Relaxed structures: Fm-3m Au(111) on P-3m1 La2O3(0001)

7 cells of Au(111) on 4 of La2O3(0001), with [3-1-2] along [11-20]; the film is strained by +2.0% and +2.0% in the plane and −2.7% along its normal. The learned potential PET-MAD placed the film on the substrate, for up to three pairs of terminations. DFT then relaxed up to 6 Å on each side of the interface, with the rest of the substrate held and the rest of the film rigid, and the same atoms of each slab alone.

The strained slab of Fm-3m Au(111) alone (Au35), relaxed in r2SCAN+rVV10:
35
Lattice="7.8482 0 0 -3.9241 6.7967 0 0 0 22.4" pbc="T T F"
Au 1.36 0.507 6.595
Au 4.162 1.48 6.595
Au -0.88 2.449 6.595
Au 1.922 3.421 6.595
Au 4.725 4.391 6.595
Au -0.322 5.363 6.594
Au 2.481 6.335 6.595
Au -0.326 0.829 8.912
Au 2.476 1.801 8.912
Au 5.28 2.771 8.912
Au 0.234 3.743 8.911
Au 3.038 4.713 8.911
Au -2.008 5.684 8.912
Au 0.795 6.655 8.912
Au 3.032 0.178 11.199
Au 5.835 1.149 11.199
Au 0.789 2.12 11.199
Au 3.592 3.091 11.199
Au -1.453 4.062 11.199
Au 1.35 5.033 11.199
Au 4.153 6.004 11.199
Au 1.354 0.5 13.499
Au 4.157 1.471 13.499
Au -0.888 2.442 13.499
Au 1.915 3.413 13.499
Au 4.718 4.384 13.499
Au -0.327 5.355 13.499
Au 2.475 6.326 13.499
Au -0.327 0.825 15.851
Au 2.476 1.796 15.851
Au 5.279 2.767 15.851
Au 0.234 3.738 15.851
Au 3.037 4.709 15.851
Au -2.009 5.68 15.851
Au 0.794 6.651 15.851
